Relaxed structures: P63mc InN(10-10) on Pmc21 AlInN2(100) [wurtzite (11-20)]

3 cells of InN(10-10) on 2 of AlInN2(100), with [0001] along [010]; the film is strained by +1.1% and +0.7% in the plane and −0.8% along its normal. The learned potential PET-MAD placed the film on the substrate, for up to three pairs of terminations. DFT then relaxed up to 6 Å on each side of the interface, with the rest of the substrate held and the rest of the film rigid, and the same atoms of each slab alone.

The interface (24 Al, 72 In and 96 N atoms), relaxed in r2SCAN+rVV10:
192
Lattice="0 5.7621 0 -10.7364 0 0 0 0 56" pbc="T T F"
N -8.913 2.096 6.871
N -3.545 2.096 6.871
N -6.229 3.668 6.87
N -0.86 3.668 6.87
Al -10.662 2.176 7.185
Al -5.294 2.176 7.185
Al -7.977 3.588 7.185
Al -2.609 3.588 7.185
In -8.078 0.976 8.455
In -2.71 0.976 8.455
In -5.394 4.79 8.456
In -0.026 4.79 8.456
N -5.904 1.093 8.577
N -0.536 1.093 8.577
N -8.587 4.671 8.578
N -3.219 4.671 8.578
Al -10.721 1.969 10.214
Al -5.353 1.969 10.214
N -8.835 2.084 10.166
N -3.467 2.084 10.166
N -6.149 3.679 10.165
N -0.781 3.679 10.165
Al -8.036 3.794 10.214
Al -2.668 3.794 10.214
In -8.048 1.014 11.826
In -2.68 1.014 11.826
N -5.867 1.093 11.826
N -0.499 1.093 11.826
In -10.732 4.748 11.826
N -8.551 4.669 11.826
In -5.364 4.748 11.826
N -3.183 4.669 11.826
Al -10.725 1.957 13.471
Al -5.357 1.957 13.471
N -8.849 2.109 13.471
N -3.481 2.109 13.471
N -6.165 3.653 13.471
N -0.796 3.653 13.471
Al -8.041 3.805 13.471
Al -2.673 3.805 13.471
In -8.048 1.014 15.115
In -2.68 1.014 15.115
N -5.867 1.093 15.115
N -0.499 1.093 15.115
In -10.732 4.748 15.115
N -8.551 4.669 15.115
In -5.364 4.748 15.115
N -3.183 4.669 15.115
Al -10.725 1.957 16.759
Al -5.357 1.957 16.759
N -8.849 2.109 16.759
N -3.481 2.109 16.759
N -6.165 3.653 16.759
N -0.796 3.653 16.759
Al -8.041 3.805 16.759
Al -2.673 3.805 16.759
In -8.048 1.014 18.403
In -2.68 1.014 18.403
N -5.867 1.093 18.403
N -0.499 1.093 18.403
In -10.732 4.748 18.403
N -8.551 4.669 18.403
In -5.364 4.748 18.403
N -3.183 4.669 18.403
Al -10.725 1.957 20.047
Al -5.357 1.957 20.047
N -8.849 2.109 20.047
N -3.481 2.109 20.047
N -6.165 3.653 20.047
N -0.796 3.653 20.047
Al -8.041 3.805 20.047
Al -2.673 3.805 20.047
N -0.528 1.074 21.624
In -8.021 1.012 21.693
In -2.714 1.035 21.735
N -8.554 4.676 21.679
N -3.197 4.685 21.666
In -10.726 4.76 21.661
In -5.37 4.777 21.671
N -5.848 1.135 21.769
Al -10.693 1.919 23.24
N -8.816 2.108 23.316
N -0.821 3.578 23.254
N -6.171 3.749 23.333
Al -8.051 3.812 23.34
Al -2.68 3.823 23.295
N -3.515 2.135 23.425
Al -5.392 2.059 23.461
N -0.408 1.031 24.775
In -0.116 4.763 24.82
N -8.707 4.626 24.919
N -3.042 4.766 24.886
In -5.304 4.913 24.924
In -2.505 1.099 24.993
In -8.338 0.999 25.07
N -6.053 1.22 25.175
N -5.769 1.527 26.685
In -2.388 3.866 26.838
In -9.049 3.765 26.924
N -9.069 1.637 26.988
N -2.299 1.733 27.021
In -5.759 3.694 27.141
N -0.35 4.531 27.51
In -0.321 1.007 27.584
In -4.007 0.874 27.946
In -7.411 0.85 28.063
N -7.49 4.475 28.148
N -3.959 4.498 28.109
N -0.343 1.603 29.767
In -0.361 3.796 29.766
N -3.962 1.597 29.98
N -7.481 1.593 30.058
In -7.534 3.75 30.124
In -3.894 3.76 30.075
In -9.358 0.905 30.925
In -2.095 0.915 30.901
N -9.387 4.486 30.935
N -2.059 4.493 30.936
In -5.699 0.864 31.008
N -5.708 4.474 30.996
N -9.297 1.597 32.999
N -5.718 1.597 32.999
N -2.139 1.597 32.999
In -9.297 3.773 32.995
In -5.718 3.773 32.995
In -2.139 3.773 32.995
In -7.508 0.892 33.997
In -3.929 0.892 33.997
In -0.35 0.892 33.997
N -7.507 4.478 33.992
N -3.929 4.478 33.992
N -0.35 4.478 33.992
N -7.508 1.597 36.042
N -3.929 1.597 36.042
N -0.35 1.597 36.042
In -7.508 3.773 36.037
In -3.929 3.773 36.037
In -0.35 3.773 36.037
In -9.297 0.892 37.039
In -5.718 0.892 37.039
In -2.139 0.892 37.039
N -9.297 4.478 37.035
N -5.718 4.478 37.035
N -2.139 4.478 37.035
N -9.297 1.597 39.084
N -5.718 1.597 39.084
N -2.139 1.597 39.084
In -9.297 3.773 39.08
In -5.718 3.773 39.08
In -2.139 3.773 39.08
In -7.508 0.892 40.082
In -3.929 0.892 40.082
In -0.35 0.892 40.082
N -7.507 4.478 40.077
N -3.929 4.478 40.077
N -0.35 4.478 40.077
N -7.508 1.597 42.127
N -3.929 1.597 42.127
N -0.35 1.597 42.127
In -7.508 3.773 42.122
In -3.929 3.773 42.122
In -0.35 3.773 42.122
In -9.297 0.892 43.124
In -5.718 0.892 43.124
In -2.139 0.892 43.124
N -9.297 4.478 43.12
N -5.718 4.478 43.12
N -2.139 4.478 43.12
N -9.299 1.606 45.172
N -5.72 1.606 45.172
N -2.141 1.606 45.172
In -9.297 3.789 45.176
In -5.719 3.789 45.176
In -2.14 3.789 45.176
In -7.509 0.873 46.104
In -3.93 0.873 46.104
In -0.351 0.873 46.104
N -7.508 4.472 46.163
N -3.929 4.472 46.163
N -0.35 4.472 46.163
N -7.509 1.618 48.21
N -3.93 1.618 48.21
N -0.352 1.618 48.21
In -7.508 3.785 48.283
In -3.929 3.785 48.283
In -0.35 3.785 48.283
In -9.299 0.717 48.902
In -5.72 0.717 48.902
In -2.141 0.717 48.902
N -9.298 4.461 49.171
N -5.72 4.461 49.171
N -2.141 4.461 49.171

The strained slab of P63mc InN(10-10) alone (48 In and 48 N atoms), relaxed in r2SCAN+rVV10:
96
Lattice="0 5.7621 0 -10.7364 0 0 0 0 35.84" pbc="T T F"
N -9.288 1.614 6.808
N -5.709 1.614 6.808
N -2.13 1.613 6.808
In -9.288 3.639 7.062
In -5.709 3.639 7.062
In -2.13 3.639 7.062
In -7.498 0.94 7.695
In -3.919 0.94 7.695
In -0.34 0.94 7.695
N -7.498 4.537 7.776
N -3.92 4.537 7.776
N -0.341 4.537 7.776
N -7.498 1.628 9.818
N -3.919 1.628 9.818
N -0.341 1.628 9.818
In -7.498 3.792 9.867
In -3.92 3.792 9.867
In -0.341 3.792 9.868
In -9.288 0.945 10.8
In -5.709 0.945 10.8
In -2.13 0.945 10.8
N -9.288 4.525 10.811
N -5.709 4.525 10.811
N -2.13 4.525 10.811
N -9.287 1.634 12.86
N -5.708 1.634 12.86
N -2.13 1.634 12.86
In -9.287 3.81 12.855
In -5.708 3.81 12.855
In -2.13 3.81 12.855
In -7.498 0.929 13.858
In -3.919 0.929 13.858
In -0.34 0.929 13.858
N -7.498 4.515 13.853
N -3.919 4.515 13.853
N -0.34 4.515 13.853
N -7.498 1.634 15.902
N -3.919 1.634 15.902
N -0.34 1.634 15.902
In -7.498 3.81 15.898
In -3.919 3.81 15.898
In -0.34 3.81 15.898
In -9.287 0.929 16.9
In -5.708 0.929 16.9
In -2.13 0.929 16.9
N -9.287 4.515 16.895
N -5.708 4.515 16.895
N -2.13 4.515 16.895
N -9.287 1.634 18.945
N -5.708 1.634 18.945
N -2.13 1.634 18.945
In -9.287 3.81 18.94
In -5.708 3.81 18.94
In -2.13 3.81 18.94
In -7.498 0.929 19.943
In -3.919 0.929 19.943
In -0.34 0.929 19.943
N -7.498 4.515 19.938
N -3.919 4.515 19.938
N -0.34 4.515 19.938
N -7.498 1.634 21.988
N -3.919 1.634 21.988
N -0.34 1.634 21.988
In -7.498 3.81 21.983
In -3.919 3.81 21.983
In -0.34 3.81 21.983
In -9.287 0.929 22.985
In -5.708 0.929 22.985
In -2.13 0.929 22.985
N -9.287 4.515 22.981
N -5.708 4.515 22.981
N -2.13 4.515 22.981
N -9.289 1.643 25.033
N -5.71 1.643 25.033
N -2.131 1.643 25.033
In -9.288 3.826 25.036
In -5.709 3.826 25.036
In -2.13 3.826 25.036
In -7.499 0.91 25.964
In -3.92 0.91 25.964
In -0.341 0.91 25.964
N -7.498 4.509 26.024
N -3.92 4.509 26.024
N -0.341 4.509 26.024
N -7.5 1.655 28.071
N -3.921 1.655 28.071
N -0.342 1.655 28.071
In -7.498 3.822 28.144
In -3.919 3.822 28.144
In -0.34 3.822 28.144
In -9.289 0.754 28.763
In -5.71 0.754 28.763
In -2.132 0.754 28.763
N -9.289 4.498 29.032
N -5.71 4.498 29.032
N -2.131 4.498 29.032

The interface (24 Al, 72 In and 96 N atoms), relaxed in r2SCAN+rVV10:
192
Lattice="0 5.7621 0 -10.7364 0 0 0 0 56" pbc="T T F"
N -5.925 1.071 6.943
N -0.557 1.071 6.943
N -8.611 4.695 6.946
N -3.243 4.695 6.946
In -7.981 0.914 6.985
In -2.613 0.914 6.985
In -10.666 4.851 6.983
In -5.298 4.851 6.983
Al -5.379 1.951 8.505
Al -0.011 1.951 8.505
N -8.867 2.113 8.489
N -3.499 2.113 8.489
N -6.182 3.653 8.488
N -0.814 3.653 8.488
Al -8.063 3.813 8.505
Al -2.695 3.813 8.505
In -8.062 1.01 10.168
In -2.693 1.01 10.168
N -5.878 1.095 10.171
N -0.51 1.095 10.171
N -8.561 4.669 10.173
N -3.193 4.669 10.173
In -5.377 4.753 10.169
In -0.009 4.753 10.169
Al -10.725 1.957 11.804
Al -5.357 1.957 11.804
N -8.849 2.109 11.804
N -3.481 2.109 11.804
N -6.165 3.653 11.804
N -0.796 3.653 11.804
Al -8.041 3.805 11.804
Al -2.673 3.805 11.804
In -8.048 1.014 13.448
In -2.68 1.014 13.448
N -5.867 1.093 13.448
N -0.499 1.093 13.448
In -10.732 4.748 13.448
N -8.551 4.669 13.448
In -5.364 4.748 13.448
N -3.183 4.669 13.448
Al -10.725 1.957 15.092
Al -5.357 1.957 15.092
N -8.849 2.109 15.092
N -3.481 2.109 15.092
N -6.165 3.653 15.092
N -0.796 3.653 15.092
Al -8.041 3.805 15.092
Al -2.673 3.805 15.092
In -8.048 1.014 16.736
In -2.68 1.014 16.736
N -5.867 1.093 16.736
N -0.499 1.093 16.736
In -10.732 4.748 16.736
N -8.551 4.669 16.736
In -5.364 4.748 16.736
N -3.183 4.669 16.736
Al -10.725 1.957 18.38
Al -5.357 1.957 18.38
N -8.849 2.109 18.38
N -3.481 2.109 18.38
N -6.165 3.653 18.38
N -0.796 3.653 18.38
Al -8.041 3.805 18.38
Al -2.673 3.805 18.38
In -8.048 1.014 20.024
In -2.68 1.014 20.024
N -5.867 1.093 20.024
N -0.499 1.093 20.024
In -10.732 4.748 20.024
N -8.551 4.669 20.024
In -5.364 4.748 20.024
N -3.183 4.669 20.024
Al -10.716 1.963 21.619
Al -5.35 1.975 21.601
N -8.843 2.115 21.673
N -3.464 2.097 21.705
N -6.159 3.671 21.676
N -0.774 3.664 21.693
Al -8.047 3.818 21.683
Al -2.657 3.807 21.681
N -0.453 1.029 23.242
N -5.946 1.058 23.176
In -8.103 1.005 23.334
N -8.593 4.676 23.333
N -3.185 4.691 23.301
In -5.34 4.792 23.329
In -2.626 1.022 23.388
In -0.058 4.703 23.469
Al -5.338 2.118 24.518
Al -10.616 2.106 24.639
N -1.015 3.442 24.925
N -6.143 3.632 24.897
N -3.6 2.053 24.962
N -8.803 2.154 25.025
Al -2.842 3.802 24.989
Al -7.955 3.889 24.961
N -3.724 4.694 26.509
N -7.831 4.821 26.625
In -7.831 1.192 26.8
In -3.854 1.062 26.861
In -5.776 4.035 27.231
N -0.44 5.048 27.336
In -0.467 1.304 27.387
N -5.841 1.812 27.522
In -9.383 4.183 27.938
N -2.339 1.994 28.036
In -2.222 4.145 27.955
N -9.343 2.037 28.056
N -5.8 4.729 29.546
In -5.831 1.162 29.675
In -9.348 1.206 30.033
In -2.296 1.193 30.035
N -9.334 4.816 30.003
N -2.291 4.801 30.001
In -7.495 4.082 30.817
In -4.131 4.074 30.825
N -7.502 1.904 30.858
N -4.142 1.895 30.852
N -0.457 1.927 30.89
In -0.44 4.098 30.874
In -7.606 1.187 32.9
In -4.027 1.187 32.9
In -0.448 1.187 32.9
N -7.606 4.774 32.905
N -4.027 4.774 32.905
N -0.448 4.774 32.905
N -9.395 1.892 33.898
N -5.816 1.892 33.898
N -2.237 1.892 33.898
In -9.395 4.068 33.903
In -5.816 4.068 33.903
In -2.237 4.068 33.903
In -9.395 1.187 35.943
In -5.816 1.187 35.943
In -2.237 1.187 35.943
N -9.395 4.774 35.947
N -5.816 4.774 35.947
N -2.237 4.774 35.947
N -7.606 1.892 36.941
N -4.027 1.892 36.941
N -0.448 1.892 36.941
In -7.606 4.068 36.945
In -4.027 4.068 36.945
In -0.448 4.068 36.945
In -7.606 1.187 38.985
In -4.027 1.187 38.985
In -0.448 1.187 38.985
N -7.606 4.774 38.99
N -4.027 4.774 38.99
N -0.448 4.774 38.99
N -9.395 1.892 39.983
N -5.816 1.892 39.983
N -2.237 1.892 39.983
In -9.395 4.068 39.988
In -5.816 4.068 39.988
In -2.237 4.068 39.988
In -9.395 1.187 42.028
In -5.816 1.187 42.028
In -2.237 1.187 42.028
N -9.395 4.774 42.032
N -5.816 4.774 42.032
N -2.237 4.774 42.032
N -7.606 1.892 43.026
N -4.027 1.892 43.026
N -0.448 1.892 43.026
In -7.606 4.068 43.03
In -4.027 4.068 43.03
In -0.448 4.068 43.03
In -7.606 1.203 45.081
In -4.027 1.203 45.081
In -0.449 1.203 45.081
N -7.607 4.783 45.078
N -4.029 4.783 45.078
N -0.45 4.783 45.078
In -9.396 4.049 46.009
In -5.817 4.049 46.009
In -2.239 4.049 46.009
N -9.396 1.886 46.069
N -5.817 1.886 46.069
N -2.238 1.886 46.069
N -9.397 4.795 48.116
N -5.818 4.795 48.116
N -2.239 4.795 48.116
In -9.395 1.2 48.189
In -5.817 1.2 48.189
In -2.238 1.2 48.189
In -7.608 3.894 48.808
In -4.029 3.894 48.808
In -0.45 3.894 48.808
N -7.607 1.875 49.077
N -4.028 1.875 49.077
N -0.449 1.875 49.077
